Relaxed structures from a DFT study of interstitial H near the interface of HfO2/SiO2 on Si0.5Ge0.5(001) strained to Si

They can include metastable forms and reference structures, such as a clean host or a free molecule. Learned potentials proposed many of the starting structures, and made any amorphous part.

A periodic cell (Ge40H5Hf33O130Si82, charge -1), relaxed in r2SCAN:
290
Lattice="10.8885 0 0 0 10.8885 0 1.0953 -0.3708 38.3968" pbc="T T T"
O 8.308 8.129 0.037
Si 9.461 9.274 0.141
Si 4.033 3.863 0.165
Si 1.971 7.057 0.248
Si 4.034 9.44 0.23
Si 1.595 1.742 0.277
Si 7.212 6.972 0.349
Si 7.485 1.811 0.434
Si 9.117 3.621 0.437
Si 0.202 8.113 1.441
Si 2.833 0.096 1.498
Si 5.645 2.755 1.544
Ge 5.601 8.231 1.534
Si 8.479 0.048 1.574
Si 3.029 5.494 1.58
Ge 0.073 2.804 1.679
Si 8.31 5.417 1.681
Si 4.252 1.388 2.914
Si 9.761 6.798 2.941
Ge 1.537 9.524 2.889
Ge 7.016 9.609 2.946
Ge 1.553 4.205 2.982
Ge 4.317 6.848 3.035
Ge 9.75 1.327 3.115
Ge 6.927 4.098 3.064
Si 5.585 0.036 4.348
Si 2.916 2.754 4.309
Si 8.385 8.18 4.3
Si 8.354 2.746 4.422
Si 0.173 5.503 4.412
Si 2.921 8.234 4.36
Ge 0.257 -0.04 4.459
Ge 5.636 5.492 4.502
Ge 1.615 1.423 5.809
Ge 6.975 1.373 5.767
Ge 4.19 4.1 5.805
Si 9.721 4.111 5.79
Ge 1.569 6.863 5.767
Ge 7.067 6.888 5.828
Ge 9.673 9.514 5.798
Si 4.271 9.566 5.777
Si 2.955 0.037 7.198
Si 8.353 0.042 7.177
Si 11.054 2.746 7.188
Ge 5.614 2.751 7.198
Si 2.902 5.517 7.198
Si 8.403 5.471 7.199
Si 5.616 8.214 7.191
Ge 11.074 8.181 7.226
Ge 4.262 1.398 8.648
Si 9.699 1.379 8.576
Ge 1.548 4.132 8.566
Ge 7.011 4.132 8.598
Si 4.276 6.836 8.585
Ge 1.569 9.586 8.611
Ge 7.018 9.564 8.583
Ge 9.694 6.83 8.662
Ge 5.68 0.042 10.044
Si 11.009 0.008 9.982
Si 8.351 2.721 9.976
Si 2.927 2.832 9.994
Si 5.617 5.481 9.983
Si 2.948 8.198 9.978
Si 8.36 8.243 10.041
Ge 11.081 5.455 10.06
Ge 1.526 1.415 11.264
Si 4.31 4.141 11.413
Ge 9.643 4.079 11.418
Ge 6.982 6.845 11.389
Ge 1.59 6.879 11.423
Ge 4.3 9.535 11.422
Ge 7.055 1.399 11.497
Si 9.684 9.581 11.472
Si 2.915 0.114 12.644
Ge 11.004 2.64 12.772
Si 5.622 2.765 12.833
Si 3.009 5.545 12.785
Si 8.315 5.492 12.8
Si 11.048 8.199 12.816
Ge 5.673 8.191 12.926
Si 8.393 0.04 12.961
Ge 1.597 4.107 13.961
Ge 1.57 9.668 14.035
Si 4.253 1.341 14.14
Ge 6.964 4.144 14.241
Si 9.703 6.807 14.193
Ge 9.601 1.488 14.416
Ge 4.185 6.902 14.391
Ge 7.052 9.568 14.459
Si 2.637 2.532 15.349
Si 11.014 5.248 15.358
Si 0.466 0.268 15.497
Si 3.239 8.837 15.499
Si 5.057 10.461 15.495
Si 5.845 5.764 15.614
Si 8.586 3.343 15.819
Si 8.238 7.852 15.757
O 1.573 1.415 15.891
O 10.116 4.021 15.988
O 6.977 6.864 16.039
H 0.889 5.969 16.408
O 3.081 3.312 16.713
H 7.993 4.439 16.731
H 5.28 0.054 16.891
O 8.188 2.118 16.888
O 11.191 10.316 16.916
O 5.215 5.306 17.047
O 2.482 8.712 16.984
O 8.914 8.051 17.26
Si 1.275 9.397 17.843
Si 2.601 3.374 18.254
O 10.068 5.901 18.32
Si 7.861 2.68 18.367
O 6.393 3.383 18.42
O 1.077 3.955 18.392
Si 5.327 4.588 18.47
Si 9.807 7.488 18.497
O 11.228 8.261 18.526
O 2.701 1.893 18.885
O 9.227 3.454 18.882
O 3.807 4.229 18.956
Si 10.512 4.469 18.955
O 1.967 10.252 19.039
O 7.564 1.424 19.326
O 5.965 5.55 19.623
Si 2.089 0.762 19.838
O 9.045 7.724 19.955
O 0.589 1.284 20.223
O 6.713 10.025 20.335
O 10.758 4.723 20.536
Si 7.591 0.493 20.608
O 9.178 0.183 20.847
Si 6.407 5.153 21.127
O 2.957 0.585 21.194
Si 10.437 1.006 21.397
O 7.853 4.511 21.435
Si 9.232 7.961 21.548
Hf 6.03 8.756 21.644
O 5.307 4.121 21.769
O 6.397 6.622 21.846
O 10.388 8.927 21.95
O 7.115 1.173 21.991
O 3.28 5.733 22.003
Hf 9.756 4.44 22.133
O 10.065 2.386 22.249
O 4.172 8.208 22.23
O 9.361 6.549 22.406
O 7.886 8.522 22.386
O 2.865 3.125 22.506
Si 3.914 4.338 22.523
O 1.575 7.668 22.495
O 11.128 0.266 22.67
Si 3.04 7.158 22.709
O 5.431 10.24 22.911
Hf 3.163 1.012 23.103
O 11.318 4.788 23.477
Hf 0.726 9.214 23.462
Hf 7.614 6.594 23.647
O 2.623 9.933 23.623
Hf 6.603 0.82 23.864
O 4.922 1.925 23.907
O 1.628 1.795 24.089
O 3.871 4.57 24.185
O 6.495 4.973 24.157
Hf 10.469 1.523 24.285
O 8.887 4.839 24.288
O 8.44 1.952 24.35
O 3.373 7.178 24.386
O 5.91 7.582 24.369
Hf 1.874 3.808 24.505
Hf 4.471 9.164 24.454
O 11.488 7.809 25.001
Hf 10.456 6.011 25.056
O 8.752 7.424 25.11
O 10.66 10.582 25.064
O 6.247 10.118 25.229
Hf 7.536 3.58 25.342
Hf 5.069 5.898 25.315
O 3.745 0.312 25.402
O 11.024 3.052 25.593
O 1.404 5.459 25.799
O 6.602 1.648 25.877
Hf 4.564 2.176 26.041
O 2.744 2.995 26.24
O 5.617 3.988 26.273
Hf 2.183 7.295 26.342
O 3.742 8.748 26.363
O 6.723 6.256 26.658
O 3.786 5.999 26.841
O 9.815 5.977 26.935
O 8.631 9.749 26.851
Hf 6.849 -0.261 27.085
Hf 8.326 7.564 27.103
Hf 10.55 10.4 27.117
O 1.482 0.755 27.182
O 8.024 3.738 27.237
O 1.309 9.102 27.201
Hf 3.05 10.454 27.232
O 9.951 1.431 27.369
Hf 0.968 2.695 27.487
O 4.715 0.881 27.688
O 6.519 8.802 27.888
Hf 6.535 4.896 28.22
O 10.002 7.928 28.345
O 1.97 6.884 28.403
O 7.292 1.117 28.523
O 10.418 3.896 28.531
Hf 8.904 2.478 28.706
O 2.264 3.776 28.654
O 4.928 3.661 28.799
Hf 3.408 5.454 28.825
O 8.051 6.153 28.876
Hf 9.983 5.839 29.075
O 5.252 6.375 29.18
O 2.798 9.701 29.2
O 10.645 10.316 29.205
Hf 0.86 8.495 29.307
Hf 5.622 1.865 29.532
O 0.952 1.849 29.679
O 7.325 3.452 29.733
Hf 5.793 8.312 29.716
O 5.437 10.471 29.992
O 3.754 1.492 30.228
O 11.092 6.922 30.443
Hf 2.383 2.954 30.53
O 9.305 1.865 30.602
O 2.931 5.1 30.713
O 7.409 8.19 30.695
Hf 3.633 10.348 30.849
Hf 10.925 0.474 30.913
O 9.562 4.652 31.061
O 4.43 8.455 31.216
O 0.943 9.346 31.217
O 5.873 2.495 31.567
Hf 7.953 3.23 31.721
O 1.971 0.841 31.931
O 1.078 3.673 31.978
Si 10.599 4.488 32.279
Si 7.736 8.389 32.264
O 3.523 3.366 32.402
O 7.1 4.916 32.401
O 9.196 7.826 32.53
Hf 11.188 7.854 32.472
O 9.904 0.08 32.605
O 2.416 7.199 32.587
O 7.487 9.936 32.638
Si 4.856 2.589 32.844
Hf 2.534 5.17 32.789
O 7.826 1.689 32.948
O 11.257 5.797 32.947
O 3.238 9.824 33.025
O 6.524 7.577 33.08
Si 8.43 0.233 33.249
O 4.287 1.103 33.212
Si 2.774 0.462 33.319
O 4.749 5.93 33.268
Hf 4.08 7.937 33.284
O 9.779 3.568 33.375
Si 6.399 5.924 33.418
O 5.462 3.312 34.175
O 11.216 8.713 34.258
O 1.947 0.765 34.635
O 2.463 5.191 34.749
O 7.208 5.829 34.831
O 8.28 0.057 34.871
Si 10.001 3.423 35.04
O 3.44 7.606 35.139
O 11.526 2.867 35.378
O 3.503 2.535 35.642
O 8.798 2.504 35.567
O 9.667 4.909 35.566
O 9.28 7.461 35.563
Si 5.13 2.794 35.706
Si 10.777 8.134 35.694
O 6.209 1.559 35.834
Si 1.976 1.945 35.761
Si 8.515 6.049 35.788
Si 2.464 6.445 35.77
Si 7.822 1.235 35.88
O 11.843 6.97 36.047
O 5.465 3.795 36.949
O 10.84 9.214 36.935
O 1.887 1.249 37.218
O 2.888 5.883 37.233
O 7.912 5.957 37.291
O 8.159 0.78 37.38
H 5.731 9.617 37.381
H 10.683 3.658 37.495
O 4.009 7.949 38.199
O 3.938 2.383 38.389

A periodic cell (Ge40H5Hf33O130Si82, charge -1), relaxed in r2SCAN:
290
Lattice="10.8885 0 0 0 10.8885 0 1.0953 -0.3708 38.3968" pbc="T T T"
O 8.309 8.128 0.037
Si 9.459 9.275 0.143
Si 4.032 3.863 0.167
Si 4.035 9.439 0.234
Si 1.595 1.742 0.278
Si 1.97 7.059 0.251
Si 7.483 1.812 0.435
Si 9.117 3.62 0.44
Si 7.211 6.972 0.351
Si 0.202 8.114 1.443
Si 2.833 0.095 1.5
Si 5.644 2.755 1.546
Ge 5.601 8.229 1.538
Si 8.476 0.048 1.575
Si 3.026 5.493 1.582
Ge 0.073 2.802 1.681
Si 8.309 5.417 1.681
Si 4.252 1.387 2.916
Si 9.76 6.797 2.942
Ge 1.54 9.522 2.892
Ge 7.016 9.608 2.949
Ge 1.552 4.203 2.985
Ge 4.318 6.842 3.038
Ge 9.751 1.322 3.115
Ge 6.929 4.096 3.067
Si 5.584 0.033 4.35
Si 2.917 2.752 4.312
Si 8.385 8.179 4.301
Si 8.356 2.741 4.422
Si 0.171 5.501 4.414
Si 2.922 8.229 4.362
Ge 0.258 -0.043 4.461
Ge 5.637 5.487 4.505
Ge 1.616 1.419 5.811
Ge 6.977 1.369 5.767
Ge 4.192 4.094 5.81
Si 9.72 4.107 5.792
Ge 1.571 6.856 5.769
Ge 7.065 6.888 5.829
Ge 9.676 9.508 5.8
Si 4.272 9.561 5.779
Si 2.956 0.031 7.198
Si 8.354 0.036 7.176
Ge 5.616 2.741 7.202
Si 11.058 2.745 7.189
Si 2.906 5.513 7.202
Si 8.398 5.467 7.198
Si 5.613 8.208 7.197
Ge 11.076 8.173 7.229
Si 9.699 1.378 8.57
Ge 1.561 4.121 8.57
Ge 6.999 4.138 8.6
Si 4.27 6.834 8.596
Ge 1.576 9.576 8.612
Ge 7.023 9.555 8.584
Ge 4.269 1.381 8.653
Ge 9.701 6.812 8.66
Si 11.01 0.003 9.97
Si 8.35 2.73 9.961
Si 2.944 2.823 10
Si 5.599 5.474 9.999
Si 2.946 8.196 9.998
Si 8.357 8.216 10.034
Ge 5.677 0.016 10.054
Ge 11.102 5.453 10.061
Ge 1.548 1.387 11.254
Ge 9.647 4.082 11.404
Si 4.277 4.153 11.446
Ge 6.963 6.846 11.393
Ge 1.595 6.869 11.449
Si 9.689 9.562 11.443
Ge 7.032 1.43 11.473
Ge 4.319 9.503 11.454
Si 2.934 0.099 12.655
Ge 11.051 2.657 12.733
Si 5.612 2.776 12.848
Si 8.321 5.498 12.78
Si 11.043 8.203 12.824
Si 8.35 0.008 12.876
Si 3.027 5.583 12.856
Ge 5.643 8.119 12.985
Ge 1.573 4.12 13.998
Ge 1.66 9.584 14.046
Si 4.251 1.343 14.159
Ge 6.988 4.157 14.23
Si 9.659 6.836 14.193
Ge 9.751 1.282 14.284
Ge 7.047 9.6 14.414
Ge 4.37 6.695 14.551
Si 10.895 5.226 15.343
Si 2.637 2.545 15.367
Si 0.58 0.18 15.502
Si 8.683 3.01 15.459
Si 3.322 8.703 15.507
Si 5.053 10.438 15.488
Si 8.235 7.963 15.767
O 1.572 1.417 15.902
O 9.852 4.077 15.946
Si 6.278 5.624 16.011
O 6.837 7.179 16.057
H 0.751 5.873 16.448
O 3.066 3.318 16.741
O 8.025 2.32 16.794
H 7.448 5.058 16.818
H 5.304 0.03 16.881
O 11.247 10.279 16.931
O 2.529 8.671 16.995
O 5.113 5.377 17.159
O 8.961 8.111 17.255
Si 1.332 9.352 17.857
Si 7.789 2.722 18.335
Si 2.548 3.369 18.27
O 10.034 5.919 18.321
O 1.011 3.935 18.367
O 6.318 3.394 18.491
Si 9.819 7.513 18.498
O 11.266 8.234 18.546
Si 5.242 4.603 18.554
O 9.154 3.497 18.816
O 2.648 1.88 18.879
Si 10.46 4.479 18.939
O 3.725 4.218 19.028
O 2.004 10.22 19.056
O 7.592 1.395 19.226
O 5.899 5.558 19.697
Si 2.07 0.741 19.842
O 9.046 7.755 19.949
O 11.444 1.235 20.211
O 6.689 10.048 20.312
O 10.71 4.703 20.522
Si 7.557 0.527 20.566
O 9.13 0.209 20.875
O 2.934 0.602 21.203
Si 6.391 5.152 21.179
Si 10.413 1.007 21.404
O 7.841 4.509 21.455
Si 9.226 7.979 21.545
Hf 6.026 8.767 21.622
O 5.302 4.11 21.821
O 7.045 1.238 21.925
O 6.393 6.629 21.882
O 10.387 8.939 21.948
O 3.285 5.744 22.013
Hf 9.744 4.451 22.146
O 10.068 2.399 22.247
O 4.175 8.22 22.24
O 9.348 6.564 22.401
O 7.878 8.544 22.375
O 2.837 3.144 22.523
Si 3.899 4.346 22.547
O 1.576 7.68 22.496
O 11.108 0.274 22.679
Si 3.04 7.17 22.715
O 5.448 10.244 22.893
Hf 3.139 1.028 23.111
O 11.31 4.809 23.482
Hf 0.722 9.222 23.464
O 2.618 9.945 23.621
Hf 7.61 6.617 23.662
Hf 6.592 0.854 23.821
O 4.903 1.936 23.895
O 1.607 1.806 24.1
O 3.858 4.579 24.206
O 6.491 4.993 24.168
Hf 10.455 1.531 24.293
O 8.425 1.969 24.321
O 8.881 4.86 24.294
O 3.372 7.19 24.39
O 5.91 7.601 24.395
Hf 4.476 9.18 24.447
Hf 1.857 3.822 24.517
O 11.488 7.821 25.003
Hf 10.451 6.026 25.067
O 8.756 7.448 25.119
O 10.652 10.591 25.069
O 6.24 10.154 25.209
Hf 7.526 3.595 25.346
Hf 5.064 5.914 25.326
O 3.73 0.332 25.397
O 11.008 3.069 25.599
O 1.398 5.474 25.808
O 6.594 1.672 25.853
Hf 4.557 2.192 26.033
O 2.733 3.004 26.246
O 5.61 4.003 26.281
Hf 2.182 7.312 26.345
O 3.739 8.768 26.357
O 6.721 6.27 26.666
O 3.782 6.018 26.849
O 8.623 9.764 26.849
O 9.808 5.991 26.943
Hf 6.842 -0.241 27.068
Hf 8.32 7.581 27.11
Hf 10.543 10.409 27.121
O 1.472 0.767 27.185
O 8.018 3.751 27.239
O 1.306 9.115 27.202
Hf 3.044 10.471 27.229
O 9.941 1.441 27.365
Hf 0.96 2.708 27.493
O 4.711 0.899 27.679
O 6.507 8.827 27.881
Hf 6.531 4.911 28.228
O 9.997 7.946 28.346
O 1.968 6.901 28.407
O 7.282 1.134 28.51
O 10.409 3.907 28.534
Hf 8.896 2.489 28.706
O 2.255 3.794 28.656
O 4.92 3.68 28.808
Hf 3.405 5.468 28.831
O 8.047 6.168 28.884
Hf 9.978 5.85 29.079
O 5.248 6.394 29.182
O 2.795 9.716 29.199
O 10.641 10.33 29.208
Hf 0.858 8.508 29.31
Hf 5.616 1.877 29.531
O 0.945 1.864 29.679
O 7.32 3.463 29.734
Hf 5.785 8.334 29.713
O 5.431 10.493 29.995
O 3.746 1.506 30.223
O 11.087 6.935 30.443
Hf 2.378 2.97 30.531
O 9.297 1.874 30.601
O 2.924 5.114 30.716
O 7.403 8.21 30.69
Hf 10.92 0.487 30.915
Hf 3.626 10.364 30.85
O 9.558 4.662 31.064
O 4.425 8.472 31.215
O 0.941 9.358 31.219
O 5.868 2.504 31.567
Hf 7.948 3.24 31.723
O 1.966 0.854 31.93
O 1.074 3.684 31.982
Si 10.595 4.499 32.283
Si 7.731 8.401 32.26
O 3.52 3.378 32.401
O 7.094 4.925 32.401
O 9.191 7.838 32.524
Hf 11.184 7.866 32.474
O 9.9 0.09 32.606
O 2.412 7.21 32.587
O 7.482 9.948 32.638
Si 4.851 2.599 32.844
Hf 2.53 5.181 32.792
O 11.252 5.809 32.949
O 7.822 1.7 32.951
O 3.231 9.835 33.025
O 6.52 7.586 33.075
Si 8.426 0.242 33.25
O 4.281 1.113 33.209
Si 2.768 0.473 33.319
O 4.744 5.941 33.267
Hf 4.075 7.949 33.284
O 9.775 3.578 33.377
Si 6.394 5.934 33.417
O 5.458 3.32 34.175
O 11.209 8.723 34.259
O 1.941 0.775 34.635
O 2.46 5.199 34.751
O 7.204 5.84 34.829
O 8.276 0.064 34.872
Si 9.997 3.431 35.044
O 3.436 7.615 35.139
O 11.522 2.876 35.381
O 3.5 2.543 35.643
O 8.794 2.511 35.569
O 9.662 4.917 35.568
O 9.276 7.468 35.563
Si 5.127 2.8 35.707
Si 10.772 8.142 35.696
O 6.206 1.565 35.833
Si 1.972 1.952 35.763
Si 8.51 6.057 35.789
Si 2.461 6.453 35.772
Si 7.819 1.242 35.882
O 11.84 6.979 36.045
O 10.836 9.22 36.938
O 5.463 3.799 36.951
O 1.885 1.254 37.219
O 2.884 5.888 37.233
O 7.906 5.963 37.291
O 8.155 0.785 37.38
H 5.735 9.615 37.385
H 10.683 3.657 37.497
O 4.011 7.949 38.202
O 3.939 2.38 38.389

A periodic cell (Ge40H5Hf33O130Si82, charge -1), relaxed in r2SCAN:
290
Lattice="10.8885 0 0 0 10.8885 0 1.0953 -0.3708 38.3968" pbc="T T T"
O 2.827 2.748 0.011
O 8.287 8.127 0.052
Si 9.444 9.266 0.142
Si 4.019 3.856 0.169
Si 1.951 7.045 0.246
Si 4.012 9.431 0.225
Si 1.579 1.734 0.276
Si 7.194 6.963 0.346
Si 7.468 1.801 0.43
Si 9.098 3.61 0.436
Si 0.181 8.098 1.437
Si 2.811 0.085 1.494
Si 5.627 2.741 1.542
Ge 5.577 8.217 1.526
Si 8.458 0.038 1.571
Si 3.007 5.484 1.581
Ge 0.05 2.789 1.675
Si 8.286 5.404 1.677
Si 4.229 1.375 2.906
Si 9.736 6.785 2.931
Ge 1.514 9.511 2.882
Ge 6.988 9.598 2.935
Ge 1.526 4.193 2.974
Ge 4.293 6.838 3.031
Ge 9.726 1.315 3.11
Ge 6.904 4.085 3.062
Si 5.555 0.018 4.337
Si 2.887 2.739 4.295
Si 8.355 8.164 4.283
Si 8.329 2.73 4.416
Si 0.141 5.487 4.401
Si 2.892 8.219 4.353
Ge 0.229 10.832 4.45
Ge 5.607 5.478 4.494
Ge 1.586 1.409 5.795
Ge 6.945 1.353 5.752
Ge 4.157 4.082 5.79
Si 9.691 4.097 5.782
Ge 1.536 6.843 5.753
Ge 7.039 6.876 5.815
Ge 9.639 9.495 5.779
Si 4.24 9.55 5.767
Si 2.921 0.02 7.183
Si 8.316 0.015 7.158
Ge 5.581 2.731 7.177
Si 11.028 2.732 7.173
Si 2.865 5.494 7.18
Si 8.365 5.452 7.186
Si 5.584 8.195 7.176
Ge 11.034 8.159 7.205
Si 9.662 1.36 8.539
Ge 4.231 1.38 8.628
Ge 1.52 4.111 8.562
Ge 6.962 4.118 8.581
Si 4.239 6.812 8.557
Ge 9.66 6.806 8.644
Ge 6.981 9.543 8.575
Ge 1.528 9.564 8.582
Si 10.964 -0.01 9.942
Si 8.309 2.697 9.933
Si 2.91 8.174 9.938
Ge 5.635 0.022 10.032
Si 2.908 2.809 9.987
Ge 11.05 5.44 10.047
Si 5.555 5.453 9.972
Si 8.311 8.2 10.024
Ge 1.507 1.368 11.223
Si 4.263 4.123 11.437
Ge 9.591 4.051 11.373
Ge 6.916 6.808 11.374
Ge 1.568 6.867 11.398
Ge 4.248 9.502 11.39
Si 9.642 9.558 11.419
Ge 7.001 1.41 11.467
Si 2.871 0.068 12.628
Ge 11.011 2.642 12.691
Si 8.259 5.445 12.763
Si 2.943 5.527 12.805
Si 11.021 8.201 12.758
Si 8.288 -0.026 12.882
Si 5.588 2.748 12.863
Ge 5.599 8.164 12.901
Ge 1.512 4.096 13.987
Ge 1.551 9.616 14.038
Si 4.199 1.299 14.119
Si 9.641 6.82 14.061
Ge 9.699 1.299 14.237
Ge 6.932 4.131 14.296
Ge 4.144 6.878 14.404
Ge 6.963 9.545 14.418
Si 2.616 2.526 15.323
Si 10.861 5.271 15.3
Si 0.493 0.218 15.519
Si 8.684 3.006 15.477
Si 4.978 10.425 15.505
Si 5.832 5.792 15.646
Si 8.248 7.882 15.643
Si 3.151 8.779 15.568
O 1.519 1.443 15.861
O 9.789 4.149 15.901
O 7.021 6.849 15.971
H 0.741 5.94 16.365
O 3.145 3.279 16.664
O 8.197 2.243 16.83
H 5.258 0.047 16.878
O 11.157 10.364 16.943
O 9.103 8.19 16.967
O 2.331 8.653 17.002
O 5.202 5.401 17.091
Si 1.102 9.321 17.904
Si 2.69 3.282 18.223
O 6.59 3.569 18.32
O 10.354 5.912 18.317
Si 7.978 2.739 18.357
O 1.188 3.883 18.388
H 8.168 6.691 18.405
Si 5.389 4.628 18.488
Si 9.508 7.367 18.457
O 10.982 8.283 18.545
O 2.76 1.765 18.767
O 9.355 3.475 18.805
O 3.919 4.088 18.939
Si 10.655 4.488 18.959
O 1.873 10.181 19.069
O 7.617 1.489 19.296
O 5.916 5.579 19.686
Si 2.103 0.715 19.795
O 9.088 7.83 20.091
O 0.655 1.361 20.205
O 6.8 10.079 20.336
Si 7.659 0.556 20.6
O 10.843 4.666 20.559
O 9.248 0.271 20.854
O 3.005 0.587 21.136
Si 6.446 5.176 21.161
Si 10.524 1.071 21.399
O 7.904 4.531 21.403
Si 9.254 8.016 21.646
Hf 6.099 8.775 21.618
O 5.353 4.139 21.81
O 6.449 6.636 21.886
O 7.152 1.245 21.968
O 3.315 5.769 22.011
Hf 9.8 4.492 22.138
O 10.33 9.021 22.172
O 10.123 2.43 22.274
O 4.245 8.227 22.251
O 2.886 3.161 22.473
Si 3.94 4.366 22.524
O 9.405 6.582 22.484
O 1.628 7.746 22.483
O 7.88 8.545 22.486
O 11.276 0.341 22.647
Si 3.081 7.2 22.712
O 5.521 10.24 22.898
Hf 3.164 1.055 23.043
O 11.354 4.829 23.497
Hf 0.801 9.269 23.514
O 2.716 9.987 23.618
Hf 7.635 6.626 23.699
Hf 6.64 0.848 23.838
O 4.926 1.909 23.884
O 1.688 1.847 24.121
O 3.898 4.579 24.19
O 6.524 4.984 24.179
Hf 10.52 1.569 24.281
O 8.917 4.859 24.324
O 8.483 1.968 24.358
O 3.399 7.201 24.391
O 5.936 7.589 24.433
Hf 1.907 3.852 24.528
Hf 4.528 9.193 24.456
O 11.538 7.842 25.021
Hf 10.484 6.049 25.066
O 10.722 10.631 25.067
O 8.79 7.457 25.15
O 6.288 10.148 25.225
Hf 5.093 5.905 25.335
Hf 7.57 3.596 25.357
O 3.783 0.327 25.454
O 11.053 3.078 25.606
O 1.428 5.488 25.821
O 6.621 1.673 25.857
Hf 4.58 2.186 26.028
O 2.774 3.033 26.265
O 5.645 4.001 26.298
Hf 2.221 7.322 26.359
O 3.775 8.77 26.372
O 6.755 6.271 26.679
O 3.812 6.015 26.86
O 8.675 9.775 26.859
O 9.85 6 26.954
Hf 6.896 -0.234 27.075
Hf 8.356 7.584 27.128
Hf 10.593 10.432 27.121
O 1.522 0.78 27.208
O 1.342 9.127 27.221
O 8.051 3.753 27.257
Hf 3.091 10.475 27.254
O 9.985 1.456 27.381
Hf 0.998 2.72 27.495
O 4.746 0.93 27.71
O 6.553 8.838 27.896
Hf 6.561 4.914 28.233
O 2.001 6.909 28.422
O 10.026 7.944 28.373
O 7.319 1.139 28.522
O 10.444 3.913 28.547
Hf 8.933 2.497 28.717
O 2.282 3.8 28.674
O 4.946 3.7 28.834
Hf 3.438 5.473 28.841
O 8.079 6.163 28.896
Hf 10.011 5.854 29.085
O 5.276 6.407 29.191
O 2.828 9.712 29.228
O 10.673 10.337 29.21
Hf 0.885 8.512 29.32
Hf 5.642 1.887 29.528
O 0.969 1.868 29.697
O 7.343 3.459 29.745
Hf 5.813 8.341 29.718
O 5.462 10.495 30.006
O 3.776 1.511 30.242
Hf 2.403 2.97 30.539
O 11.119 6.933 30.461
O 9.32 1.876 30.618
O 2.951 5.12 30.73
O 7.427 8.202 30.699
Hf 10.942 0.488 30.921
Hf 3.664 10.37 30.866
O 9.575 4.661 31.075
O 4.462 8.476 31.237
O 0.948 9.36 31.232
O 5.889 2.505 31.58
Hf 7.966 3.237 31.727
O 1.988 0.851 31.941
O 1.094 3.687 31.99
Si 10.613 4.498 32.291
Si 7.748 8.398 32.269
O 3.535 3.377 32.415
O 7.111 4.924 32.406
O 9.205 7.834 32.543
Hf 11.197 7.863 32.474
O 9.919 0.09 32.617
O 2.427 7.213 32.597
O 7.499 9.946 32.642
Si 4.868 2.599 32.849
Hf 2.545 5.182 32.791
O 7.839 1.7 32.966
O 11.267 5.807 32.964
O 3.252 9.834 33.044
O 6.537 7.585 33.087
O 4.298 1.115 33.226
Si 8.443 0.24 33.251
Si 2.785 0.471 33.327
O 4.758 5.94 33.273
Hf 4.092 7.948 33.288
O 9.793 3.574 33.386
Si 6.407 5.933 33.417
O 5.467 3.322 34.186
O 11.223 8.72 34.268
O 1.951 0.771 34.641
O 2.47 5.191 34.755
O 7.212 5.832 34.834
O 8.287 0.057 34.876
Si 10.005 3.426 35.046
O 3.451 7.608 35.153
O 11.528 2.873 35.395
O 8.805 2.506 35.582
O 9.67 4.909 35.581
O 9.285 7.46 35.576
O 3.506 2.536 35.66
Si 5.132 2.796 35.708
Si 10.783 8.134 35.696
O 6.211 1.562 35.84
Si 1.976 1.949 35.763
Si 8.517 6.048 35.788
Si 2.471 6.447 35.769
Si 7.824 1.236 35.876
O 11.852 6.977 36.061
O 10.831 9.211 36.945
O 5.46 3.79 36.962
O 1.879 1.245 37.22
O 2.884 5.869 37.235
O 7.904 5.952 37.289
O 8.15 0.772 37.379
H 5.71 9.608 37.377
H 10.671 3.654 37.5
O 3.982 7.944 38.207
